Relaxed structures from a DFT study of interstitial H in amorphous InGaZnO4 of low density (5.53 g/cm³)

They can include metastable forms and reference structures, such as a clean host or a free molecule. Learned potentials proposed many of the starting structures, and made any amorphous part.

A periodic cell (Ga24HIn24O96Zn24, charge +1), relaxed in r2SCAN:
169
Lattice="13.2654 0 0 0 13.2654 0 0 0 13.2654" pbc="T T T"
In 7.653 1.774 0.083
O 2.942 5.62 0.124
O 11.398 3.02 0.221
Ga 2.826 1.655 0.281
Zn 13.143 2.198 0.742
Zn 10.4 9.508 0.677
O 6.707 8.663 0.799
O 5.566 4.17 0.883
O 3.628 8.599 1.01
O 8.737 10.727 1.035
O 6.305 0.444 1.071
O 4.177 11.949 1.229
O 1.923 0.354 1.296
O 8.007 5.722 1.256
Zn 10.002 5.961 1.278
Ga 2.326 11.785 1.341
In 10.053 12.409 1.296
In 5.111 10.002 1.386
Zn 3.777 4.612 1.617
O 3.191 2.795 1.665
Ga 7.572 7.421 1.806
O 9.422 7.825 1.779
O 12.148 12.514 1.754
O 8.188 2.776 1.856
Zn 10.247 3.047 1.875
Ga 7.113 4.268 1.863
O 11.264 9.779 2.371
Ga 5.418 13.012 2.514
O 10.242 1.246 2.576
O 10.739 4.759 2.606
O 0.177 2.14 2.672
Zn 3.411 7.78 2.717
O 1.431 10.961 2.701
Zn 8.067 10.719 2.876
O 4.032 5.956 2.951
Zn 12.704 10.898 2.993
O 6.15 11.19 2.971
In 2.298 1.583 3.084
Ga 10.196 8.611 3.274
O 9.198 12.243 3.332
In 12.089 0.698 3.361
O 6.608 7.36 3.39
O 3.911 9.827 3.488
O 3.931 0.328 3.58
O 6.68 4.51 3.685
In 8.479 0.957 3.784
O 6.462 0.533 3.998
Ga 5.522 5.976 3.991
O 11.247 7.374 4.147
O 2.142 7.981 4.135
O 8.743 9.366 4.098
Ga 1.995 9.877 4.14
Ga 11.008 5.532 4.213
Zn 0.03 3.194 4.527
Ga 5.22 10.586 4.526
O 12.217 12.284 4.531
O 0.057 9.743 4.6
O 1.917 2.808 4.661
O 8.988 2.699 4.926
Zn 7.384 8.292 4.91
Zn 10.252 11.823 4.945
Ga 8.012 4.256 4.958
O 9.312 5.611 5.016
Ga 4.966 0.453 5.139
O 11.941 1.92 5.135
O 12.463 4.856 5.171
O 4.834 6.219 5.672
In 2.879 6.972 5.741
In 12.111 8.468 5.706
O 5.89 9.345 5.674
O 2.095 10.911 5.73
O 4.902 11.957 5.768
O 9.437 0.19 5.856
Ga 10.359 1.859 5.974
O 10.919 10.359 5.973
In 13.238 11.313 6.074
O 4.546 1.877 6.195
In 2.967 3.332 6.346
O 2.007 5.197 6.42
O 7.146 4.391 6.545
Ga 0.181 5.483 6.615
O 0.292 7.291 6.624
O 7.609 7.322 6.62
Ga 9.236 6.494 6.687
O 10.573 7.712 7.086
In 3.615 10.822 7.115
Zn 5.878 5.661 7.286
O 2.913 8.428 7.272
O 1.465 2.413 7.48
Zn 8.573 0.393 7.611
In 6.404 8.796 7.636
O 7.148 1.777 7.738
O 9.781 5.087 7.725
In 10.042 9.629 7.676
O 12.933 9.85 7.662
O 10.001 2.104 7.781
Ga 5.449 2.45 7.752
O 4.489 4.094 7.807
Zn 1.043 8.594 7.867
O 12.98 12.483 7.871
In 8.383 3.506 8.017
O 8.064 9.995 7.954
O 2.779 12.35 8.232
In 1.204 0.549 8.349
O 12.988 4.874 8.323
O 4.807 9.881 8.6
O 5.521 7.094 8.662
Ga 0.69 3.399 8.878
Ga 12.575 11.06 9.04
O 4.798 1.538 9.194
In 3.554 7.918 9.215
O 7.999 12.847 9.246
In 11.031 5.477 9.29
O 10.788 10.648 9.332
O 7.209 4.282 9.446
O 13.036 1.904 9.515
Zn 11.061 2.121 9.467
Zn 3.765 4.671 9.512
Zn 7.975 10.882 9.599
Zn 6.339 0.539 9.694
O 1.477 8.659 9.789
O 2.164 3.479 9.973
Ga 3.279 12.46 10.001
O 2.114 0.584 10.312
O 2.705 6.223 10.26
O 11.76 7.21 10.279
O 10.973 3.803 10.483
O 9.238 6.183 10.537
Zn 6.288 7.41 10.54
O 5.076 12.373 10.47
O 10.246 0.856 10.647
Zn 3.665 2.078 10.615
In 0.56 6.964 10.648
O 7.013 9.252 10.612
O 13.25 11.071 10.749
In 5.113 10.253 10.762
O 3.038 10.802 10.801
Ga 7.962 4.927 10.947
O 4.468 8.255 11.114
Ga 8.754 13.201 11.131
Zn 0.637 1.469 11.238
Zn 10.511 10.527 11.215
O 4.291 3.926 11.339
Ga 1.452 10.11 11.328
O 8.681 11.351 11.345
O 7.065 0.664 11.606
O 0.238 5.2 11.613
Ga 10.365 7.188 11.604
O 6.519 5.952 11.686
In 2.139 4.442 11.896
O 7.496 3.575 12.226
Zn 11.747 4.483 12.196
O 9.776 8.836 12.156
O 4.006 1.112 12.315
Zn 10.867 1.534 12.334
Ga 5.765 4.373 12.338
O 1.364 8.379 12.308
O 12.709 0.787 12.565
In 3.423 7.417 12.636
In 7.769 9.839 12.613
In 5.404 12.868 12.626
O 1.427 2.603 12.713
O 5.83 10.809 12.716
O 10.962 6.11 12.932
O 11.122 11.129 12.913
In 12.911 12.076 13.026
O 9.326 0.49 13.105
O 1.433 11.079 13.089
H 1.052 8.533 13.212

A periodic cell (Ga24HIn24O96Zn24, charge +1), relaxed in HSE06:
169
Lattice="13.2654 0 0 0 13.2654 0 0 0 13.2654" pbc="T T T"
In 7.646 1.771 0.084
O 2.962 5.63 0.092
O 11.409 3.017 0.233
Ga 2.824 1.655 0.284
Zn 13.149 2.198 0.745
Zn 10.403 9.513 0.667
O 6.721 8.699 0.814
O 5.566 4.191 0.873
O 3.646 8.604 1.019
O 8.745 10.74 1.026
O 6.285 0.456 1.064
O 8 5.752 1.237
O 4.172 11.939 1.237
O 1.94 0.355 1.311
Zn 10.001 5.976 1.278
Ga 2.322 11.784 1.345
In 10.045 12.413 1.302
In 5.112 10.012 1.385
Zn 3.777 4.623 1.605
O 3.18 2.803 1.66
O 8.196 2.811 1.806
Ga 7.119 4.29 1.836
Ga 7.579 7.441 1.806
O 9.426 7.835 1.782
O 12.122 12.519 1.759
Zn 10.24 3.05 1.88
O 11.288 9.762 2.357
Ga 5.426 13.017 2.514
O 10.228 1.255 2.615
O 10.729 4.772 2.609
O 0.177 2.109 2.679
Zn 3.415 7.782 2.726
O 1.438 10.95 2.706
O 4.044 5.961 2.945
Zn 8.073 10.722 2.871
Zn 12.712 10.888 3.002
O 6.149 11.198 2.968
In 2.308 1.591 3.078
Ga 10.213 8.614 3.267
O 9.211 12.239 3.337
In 12.076 0.691 3.37
O 6.619 7.363 3.387
O 3.916 9.829 3.497
O 3.951 0.354 3.57
O 6.705 4.527 3.666
In 8.496 0.928 3.84
O 6.478 0.533 3.999
Ga 5.535 5.979 3.978
O 8.758 9.366 4.081
Ga 11.023 5.545 4.208
O 11.254 7.387 4.159
O 2.157 7.981 4.153
Ga 2.003 9.871 4.151
Zn 0.029 3.179 4.516
Ga 5.221 10.595 4.521
O 12.237 12.282 4.536
O 0.066 9.74 4.619
O 1.917 2.781 4.665
O 8.982 2.698 4.937
Ga 8.028 4.267 4.942
Zn 7.394 8.305 4.904
O 9.339 5.605 5.029
Zn 10.272 11.825 4.956
Ga 4.977 0.467 5.13
O 11.937 1.91 5.14
O 12.473 4.85 5.152
O 4.837 6.225 5.652
In 2.886 6.953 5.74
In 12.108 8.474 5.722
O 5.915 9.376 5.67
O 2.111 10.895 5.746
O 4.899 11.971 5.755
O 9.44 0.198 5.859
Ga 10.361 1.869 5.98
O 10.918 10.358 5.989
In 13.258 11.308 6.073
O 4.538 1.873 6.195
In 2.956 3.315 6.342
O 2.002 5.181 6.385
O 7.173 4.438 6.529
Ga 0.18 5.471 6.604
O 0.254 7.273 6.64
O 7.62 7.346 6.617
Ga 9.234 6.499 6.69
O 10.553 7.736 7.077
In 3.632 10.866 7.118
Zn 5.866 5.668 7.268
O 2.905 8.364 7.286
O 1.482 2.39 7.489
Zn 8.553 0.424 7.614
In 6.391 8.802 7.622
O 12.961 9.852 7.646
O 7.146 1.808 7.676
O 9.775 5.108 7.748
In 10.016 9.633 7.667
O 9.995 2.122 7.78
Ga 5.442 2.442 7.751
O 4.48 4.083 7.794
Zn 1.043 8.568 7.869
O 13.004 12.468 7.864
In 8.379 3.524 7.988
O 8.05 9.981 7.975
O 2.79 12.365 8.24
O 12.98 4.837 8.296
In 1.205 0.539 8.355
O 4.792 9.889 8.585
O 5.526 7.114 8.653
Ga 0.682 3.377 8.868
Ga 12.577 11.043 9.023
O 4.816 1.546 9.205
In 3.546 7.897 9.212
O 7.984 12.861 9.249
In 11.036 5.454 9.3
O 10.796 10.624 9.315
O 7.226 4.245 9.443
O 13.038 1.879 9.501
Zn 11.06 2.114 9.472
Zn 3.738 4.65 9.5
Zn 7.951 10.896 9.6
Zn 6.325 0.525 9.725
O 1.465 8.645 9.802
O 2.138 3.47 9.981
Ga 3.269 12.45 10.013
O 2.686 6.211 10.209
O 2.111 0.575 10.31
O 11.765 7.174 10.283
O 11.044 3.797 10.49
Zn 6.271 7.419 10.538
O 5.06 12.359 10.482
Zn 3.661 2.066 10.62
O 9.25 6.14 10.564
O 6.983 9.269 10.635
O 10.223 0.874 10.662
In 0.561 6.965 10.661
O 13.243 11.056 10.732
In 5.088 10.243 10.769
O 3.024 10.798 10.81
Ga 7.945 4.912 10.943
O 4.436 8.25 11.111
Ga 8.75 13.2 11.137
Zn 0.636 1.466 11.235
Zn 10.512 10.513 11.206
O 4.273 3.914 11.337
Ga 1.435 10.108 11.325
O 8.687 11.352 11.337
O 7.064 0.644 11.626
Ga 10.364 7.178 11.604
O 0.265 5.235 11.664
O 6.5 5.937 11.656
In 2.14 4.44 11.894
O 9.771 8.829 12.144
O 7.465 3.56 12.215
Zn 11.765 4.497 12.219
O 3.994 1.091 12.321
Ga 5.748 4.37 12.328
O 1.362 8.389 12.322
Zn 10.87 1.525 12.351
O 12.715 0.776 12.567
In 7.765 9.861 12.613
In 5.396 12.864 12.634
O 1.433 2.602 12.711
In 3.409 7.442 12.654
O 5.818 10.815 12.714
O 10.973 6.125 12.94
O 11.126 11.131 12.903
In 12.897 12.077 13.046
O 9.322 0.494 13.124
O 1.413 11.092 13.094
H 1.035 8.539 13.217

A periodic cell (Ga24HIn24O96Zn24, charge +1), relaxed in r2SCAN:
169
Lattice="13.2654 0 0 0 13.2654 0 0 0 13.2654" pbc="T T T"
In 7.675 1.777 0.08
O 2.917 5.61 0.111
O 11.414 3.016 0.209
Ga 2.83 1.704 0.293
Zn 13.151 2.195 0.749
Zn 10.4 9.502 0.674
O 6.641 8.662 0.827
O 5.581 4.135 0.881
O 3.475 8.668 0.914
H 2.618 9.132 0.878
O 8.724 10.727 1.036
O 6.314 0.472 1.074
O 1.928 0.42 1.344
O 7.986 5.734 1.254
Zn 9.982 5.969 1.264
O 4.19 11.99 1.264
In 10.073 12.402 1.295
In 5.151 10.074 1.409
Ga 2.341 11.88 1.397
Zn 3.794 4.652 1.569
O 3.194 2.844 1.672
Ga 7.553 7.426 1.818
O 9.399 7.838 1.774
O 12.178 12.506 1.759
O 8.21 2.775 1.861
Zn 10.269 3.051 1.863
Ga 7.123 4.26 1.86
O 11.239 9.805 2.374
Ga 5.447 13.074 2.538
O 10.271 1.254 2.572
O 10.723 4.771 2.591
O 0.179 2.162 2.686
O 1.474 10.927 2.698
Zn 3.56 7.83 2.792
O 4.136 6.027 2.858
Zn 8.09 10.741 2.887
Zn 12.702 10.903 2.986
O 6.19 11.262 2.994
In 2.32 1.65 3.108
Ga 10.184 8.619 3.265
O 9.22 12.263 3.327
In 12.109 0.698 3.367
O 6.643 7.359 3.427
O 4.052 9.742 3.362
O 3.944 0.371 3.588
O 6.696 4.495 3.684
In 8.501 0.979 3.777
O 6.477 0.582 4.022
Ga 5.559 5.964 3.996
O 11.238 7.381 4.126
O 2.192 8.006 4.127
O 8.751 9.388 4.112
Ga 11.002 5.538 4.198
Ga 1.922 9.852 4.164
Zn 0.026 3.199 4.527
Ga 5.26 10.578 4.508
O 12.23 12.281 4.535
O 0.029 9.742 4.59
O 1.926 2.868 4.676
O 9.019 2.709 4.929
Zn 7.41 8.306 4.936
Ga 8.029 4.256 4.96
O 9.314 5.624 5.015
Zn 10.255 11.829 4.952
Ga 4.972 0.459 5.157
O 11.963 1.904 5.153
O 12.452 4.855 5.151
O 4.811 6.17 5.651
In 2.87 6.962 5.749
In 12.08 8.466 5.697
O 5.893 9.345 5.679
O 2.09 10.905 5.711
O 4.877 11.942 5.733
O 9.445 0.191 5.856
Ga 10.377 1.853 5.983
O 10.92 10.37 5.989
In 13.216 11.308 6.096
O 4.539 1.87 6.221
In 2.975 3.337 6.382
O 7.162 4.413 6.543
O 2.006 5.199 6.453
O 0.31 7.279 6.517
Ga 0.171 5.471 6.599
O 7.607 7.323 6.632
Ga 9.232 6.489 6.696
O 10.571 7.712 7.083
In 3.611 10.795 7.108
O 2.958 8.453 7.223
Zn 5.872 5.661 7.283
O 1.456 2.404 7.478
Zn 8.569 0.39 7.608
O 7.162 1.78 7.684
O 9.787 5.087 7.729
In 6.408 8.798 7.652
In 10.069 9.63 7.706
O 12.933 9.822 7.652
O 10.011 2.095 7.786
Ga 5.468 2.451 7.766
O 4.507 4.096 7.827
Zn 1.043 8.536 7.793
O 13.006 12.444 7.916
In 8.396 3.501 8.007
O 8.083 9.982 7.968
O 2.78 12.332 8.228
O 12.956 4.848 8.286
In 1.209 0.546 8.351
O 4.825 9.896 8.602
O 5.511 7.093 8.657
Ga 0.692 3.408 8.877
Ga 12.636 10.998 9.08
O 4.819 1.536 9.203
In 3.539 7.918 9.209
O 7.987 12.841 9.246
In 11.044 5.481 9.294
O 7.199 4.225 9.444
O 10.835 10.624 9.359
O 13.04 1.913 9.526
Zn 11.064 2.123 9.473
Zn 3.837 4.671 9.561
O 1.487 8.537 9.644
Zn 7.965 10.874 9.608
Zn 6.325 0.507 9.707
O 2.184 3.487 9.946
Ga 3.239 12.412 10.011
O 2.111 0.57 10.313
O 11.699 7.245 10.278
O 2.823 6.21 10.389
O 10.932 3.803 10.479
O 9.204 6.185 10.508
O 5.04 12.369 10.496
O 10.253 0.845 10.647
Zn 3.663 2.055 10.614
Zn 6.266 7.409 10.557
O 7.01 9.258 10.629
In 0.474 7.095 10.779
In 5.102 10.252 10.771
O 3.011 10.749 10.787
O 0.021 11.008 10.802
Ga 7.959 4.906 10.927
O 4.49 8.271 11.118
Ga 8.757 13.197 11.129
Zn 0.638 1.461 11.242
Zn 10.506 10.52 11.227
O 8.682 11.35 11.347
O 4.301 3.871 11.364
O 0.205 5.199 11.518
Ga 1.474 10.059 11.476
O 7.068 0.654 11.612
Ga 10.311 7.186 11.594
O 6.515 5.924 11.663
In 2.108 4.45 11.86
O 7.517 3.57 12.23
Zn 11.739 4.483 12.18
O 9.743 8.836 12.17
O 3.981 1.101 12.33
Zn 10.883 1.519 12.332
Ga 5.775 4.352 12.338
O 1.359 8.373 12.261
In 3.22 7.356 12.427
O 12.722 0.767 12.576
In 7.756 9.839 12.622
In 5.399 12.889 12.636
O 1.419 2.613 12.709
O 5.823 10.825 12.736
O 10.92 6.097 12.908
O 11.121 11.131 12.923
In 12.926 12.049 13.017
O 9.339 0.485 13.108
O 1.504 11.149 13.138

A periodic cell (Ga24HIn24O96Zn24, charge +1), relaxed in HSE06:
169
Lattice="13.2654 0 0 0 13.2654 0 0 0 13.2654" pbc="T T T"
In 7.667 1.772 0.086
O 2.921 5.616 0.089
O 11.421 3.022 0.223
Ga 2.824 1.704 0.295
Zn 10.401 9.509 0.665
Zn 13.156 2.211 0.751
O 6.665 8.691 0.83
O 5.575 4.176 0.886
O 3.487 8.657 0.888
H 2.638 9.126 0.858
O 8.732 10.741 1.028
O 6.291 0.488 1.068
O 7.989 5.758 1.232
Zn 9.99 5.982 1.268
O 4.186 11.976 1.272
In 10.06 12.408 1.302
O 1.941 0.42 1.362
In 5.159 10.073 1.406
Ga 2.344 11.881 1.422
Zn 3.78 4.668 1.566
O 3.183 2.849 1.666
O 8.214 2.809 1.815
Ga 7.131 4.283 1.836
Ga 7.565 7.442 1.809
O 9.407 7.848 1.774
O 12.148 12.519 1.769
Zn 10.257 3.055 1.872
O 11.262 9.792 2.36
Ga 5.459 13.077 2.54
O 10.252 1.265 2.617
O 10.72 4.783 2.597
O 0.178 2.136 2.693
O 1.479 10.917 2.716
Zn 3.554 7.835 2.773
O 4.125 6.029 2.874
Zn 8.097 10.744 2.883
Zn 12.698 10.908 2.993
O 6.199 11.279 2.988
In 2.332 1.659 3.103
Ga 10.202 8.622 3.256
O 4.109 9.715 3.32
O 9.234 12.258 3.335
In 12.091 0.702 3.38
O 6.657 7.357 3.414
O 3.96 0.392 3.576
O 6.722 4.515 3.668
In 8.513 0.949 3.842
O 6.488 0.581 4.03
Ga 5.569 5.969 3.978
O 11.243 7.393 4.138
O 2.212 8.017 4.139
O 8.768 9.387 4.096
Ga 11.021 5.55 4.196
Ga 1.878 9.837 4.186
Zn 0.029 3.187 4.517
Ga 5.265 10.576 4.488
O 12.245 12.285 4.542
O 0.007 9.74 4.609
O 1.93 2.843 4.68
O 9.013 2.71 4.942
Ga 8.047 4.271 4.945
Zn 7.418 8.314 4.922
O 9.346 5.618 5.03
Zn 10.271 11.831 4.966
Ga 4.973 0.459 5.148
O 12.467 4.85 5.136
O 11.961 1.899 5.162
O 4.823 6.179 5.63
In 2.89 6.948 5.737
In 12.065 8.468 5.72
O 5.914 9.368 5.669
O 2.085 10.879 5.726
O 4.856 11.937 5.707
O 9.449 0.201 5.86
Ga 10.378 1.868 5.991
O 10.923 10.379 6.02
In 13.213 11.305 6.105
O 4.523 1.854 6.223
In 2.968 3.322 6.38
O 2.013 5.191 6.418
O 7.199 4.471 6.529
O 0.282 7.264 6.508
Ga 0.179 5.462 6.586
O 7.625 7.357 6.627
Ga 9.229 6.494 6.701
O 10.552 7.737 7.083
In 3.615 10.812 7.104
O 2.973 8.409 7.221
Zn 5.861 5.667 7.263
O 1.472 2.385 7.484
Zn 8.549 0.423 7.614
O 7.161 1.813 7.607
In 6.396 8.81 7.633
O 12.968 9.821 7.645
In 10.042 9.636 7.709
O 10.004 2.115 7.786
Ga 5.462 2.432 7.761
O 4.508 4.078 7.814
O 9.778 5.11 7.757
Zn 1.054 8.506 7.772
O 13.024 12.43 7.919
In 8.389 3.519 7.979
O 8.07 9.98 7.984
O 2.785 12.335 8.225
O 12.957 4.824 8.263
In 1.21 0.537 8.351
O 5.521 7.112 8.641
O 4.82 9.911 8.584
Ga 0.69 3.392 8.866
Ga 12.645 10.977 9.074
O 4.835 1.537 9.21
In 3.534 7.879 9.2
In 11.046 5.462 9.305
O 7.972 12.86 9.25
O 7.211 4.169 9.447
O 10.849 10.598 9.351
O 13.046 1.895 9.511
Zn 11.066 2.119 9.476
Zn 3.853 4.635 9.568
O 1.487 8.437 9.615
Zn 7.937 10.891 9.611
Zn 6.308 0.49 9.746
O 2.168 3.482 9.948
Ga 3.23 12.399 10.008
O 2.107 0.557 10.303
O 11.675 7.225 10.283
O 2.891 6.181 10.399
O 11.006 3.802 10.487
O 9.201 6.138 10.541
O 5.021 12.354 10.508
Zn 3.657 2.031 10.621
Zn 6.251 7.42 10.554
O 6.989 9.278 10.648
O 10.228 0.872 10.663
In 0.432 7.121 10.803
In 5.08 10.245 10.77
O 2.99 10.745 10.79
O 0.018 10.986 10.796
Ga 7.928 4.883 10.926
O 4.471 8.277 11.101
Ga 8.753 13.201 11.136
Zn 0.64 1.462 11.237
Zn 10.507 10.511 11.223
O 8.691 11.356 11.34
O 4.287 3.83 11.379
Ga 1.466 10.097 11.53
O 7.064 0.632 11.636
O 0.231 5.242 11.555
O 6.481 5.903 11.628
Ga 10.288 7.176 11.598
In 2.114 4.455 11.847
O 7.481 3.555 12.232
Zn 11.758 4.503 12.201
O 9.73 8.833 12.162
O 3.957 1.066 12.339
Ga 5.752 4.346 12.343
O 1.359 8.391 12.251
Zn 10.883 1.522 12.35
In 3.205 7.353 12.398
O 12.726 0.768 12.575
In 7.753 9.864 12.618
O 1.424 2.618 12.704
O 5.812 10.829 12.733
In 5.386 12.88 12.65
O 10.935 6.12 12.916
O 11.124 11.138 12.919
In 12.904 12.069 13.048
O 9.336 0.492 13.13
O 1.474 11.173 13.166

A periodic cell (Ga24HIn24O96Zn24, charge +1), relaxed in r2SCAN:
169
Lattice="13.2654 0 0 0 13.2654 0 0 0 13.2654" pbc="T T T"
In 7.669 1.777 0.072
O 2.966 5.677 0.084
O 11.407 3.028 0.212
Ga 2.859 1.741 0.29
Zn 13.163 2.245 0.738
Zn 10.398 9.495 0.662
O 6.713 8.644 0.793
O 5.571 4.17 0.878
O 8.731 10.722 1.033
O 6.34 0.434 1.084
O 3.584 8.717 1.11
Ga 2.398 11.902 1.205
O 4.223 11.966 1.24
O 1.966 0.416 1.33
O 8.013 5.699 1.272
Zn 10.006 5.949 1.259
In 10.057 12.408 1.278
In 5.163 10.009 1.373
Zn 3.784 4.689 1.571
O 3.217 2.858 1.686
Ga 7.568 7.398 1.804
O 9.413 7.811 1.764
O 12.181 12.477 1.762
O 8.186 2.75 1.878
Zn 10.256 3.051 1.859
Ga 7.109 4.248 1.868
H 1.4 9.984 1.876
O 11.244 9.75 2.361
O 10.261 1.239 2.539
O 1.49 10.734 2.491
Ga 5.44 13.02 2.53
O 10.74 4.756 2.599
O 0.202 2.159 2.67
Zn 3.444 7.805 2.776
Zn 8.071 10.717 2.876
O 4.053 5.985 2.955
O 6.134 11.16 2.992
In 2.342 1.648 3.105
Zn 12.568 10.923 3.052
In 12.104 0.719 3.334
Ga 10.173 8.583 3.263
O 9.194 12.255 3.316
O 6.623 7.362 3.401
O 3.938 0.332 3.588
O 3.851 9.84 3.634
In 8.478 0.986 3.74
O 6.686 4.499 3.69
O 6.473 0.51 4.014
Ga 5.542 5.971 3.998
O 11.263 7.375 4.126
O 8.747 9.365 4.102
Ga 11.015 5.532 4.204
O 2.116 7.932 4.165
Ga 2.009 9.805 4.28
Zn 0.032 3.2 4.527
O 12.224 12.31 4.528
O 0.072 9.786 4.556
Ga 5.228 10.588 4.577
O 1.92 2.836 4.684
O 9.004 2.703 4.904
Zn 7.397 8.287 4.932
Zn 10.223 11.845 4.947
Ga 8.028 4.261 4.957
O 9.321 5.623 5.01
O 11.942 1.917 5.116
Ga 4.97 0.444 5.157
O 12.468 4.857 5.156
O 4.86 6.207 5.68
In 12.11 8.482 5.679
O 5.933 9.354 5.702
O 2.056 10.971 5.747
O 9.436 0.193 5.85
In 2.91 6.941 5.765
O 4.89 11.96 5.807
Ga 10.363 1.857 5.964
O 10.931 10.386 5.955
In 13.199 11.344 6.102
O 4.552 1.87 6.204
In 2.974 3.322 6.379
O 2.011 5.19 6.45
O 7.177 4.407 6.548
Ga 0.181 5.479 6.607
O 0.287 7.29 6.572
O 7.611 7.313 6.642
Ga 9.243 6.491 6.694
O 10.57 7.736 7.044
In 3.591 10.809 7.147
O 2.935 8.465 7.225
Zn 5.906 5.665 7.305
O 1.466 2.394 7.49
Zn 8.571 0.395 7.607
O 12.921 9.846 7.634
O 7.173 1.788 7.696
O 9.811 5.091 7.724
In 6.403 8.787 7.672
In 10.053 9.639 7.668
O 10.018 2.098 7.772
Ga 5.474 2.445 7.756
O 4.513 4.084 7.799
Zn 1.036 8.567 7.819
O 12.976 12.48 7.911
In 8.41 3.51 8.017
O 8.073 9.985 7.962
O 12.966 4.835 8.286
O 2.754 12.321 8.277
In 1.207 0.546 8.39
O 4.801 9.879 8.623
O 5.501 7.092 8.678
Ga 0.702 3.406 8.885
Ga 12.598 11.028 9.058
O 4.822 1.535 9.198
In 3.518 7.914 9.225
O 7.992 12.84 9.241
In 11.065 5.464 9.299
O 10.804 10.633 9.33
O 7.222 4.263 9.446
O 13.048 1.91 9.536
Zn 11.074 2.109 9.46
Zn 3.77 4.674 9.486
Zn 7.949 10.871 9.603
Zn 6.325 0.498 9.697
O 1.48 8.668 9.682
O 2.184 3.443 9.971
Ga 3.243 12.42 10.053
O 2.67 6.183 10.152
O 2.121 0.579 10.35
O 11.757 7.223 10.266
O 10.945 3.781 10.483
O 9.258 6.171 10.519
O 5.052 12.356 10.499
O 10.272 0.826 10.637
Zn 3.688 2.077 10.621
Zn 6.208 7.398 10.589
O 6.982 9.241 10.62
In 0.553 7.052 10.733
In 5.075 10.22 10.793
O 13.252 11.041 10.775
Ga 7.985 4.92 10.94
O 3.011 10.776 10.859
Ga 8.766 13.194 11.119
O 4.41 8.23 11.166
Zn 10.505 10.516 11.206
Zn 0.667 1.519 11.259
O 4.308 3.929 11.33
O 8.677 11.343 11.336
Ga 1.431 10.01 11.361
O 0.227 5.175 11.519
O 7.077 0.656 11.6
Ga 10.372 7.186 11.586
O 6.568 5.945 11.694
In 2.159 4.512 11.845
O 9.776 8.833 12.149
O 7.507 3.572 12.232
Zn 11.764 4.485 12.175
O 4.022 1.122 12.343
Zn 10.887 1.541 12.315
Ga 5.774 4.39 12.334
O 1.288 8.373 12.256
O 12.734 0.806 12.581
In 7.773 9.822 12.601
In 5.433 12.879 12.623
O 1.451 2.66 12.726
In 3.183 7.593 12.718
O 5.845 10.813 12.727
O 10.957 6.099 12.914
O 11.098 11.147 12.91
In 12.895 12.074 12.96
O 9.342 0.497 13.091
O 1.45 11.154 13.083
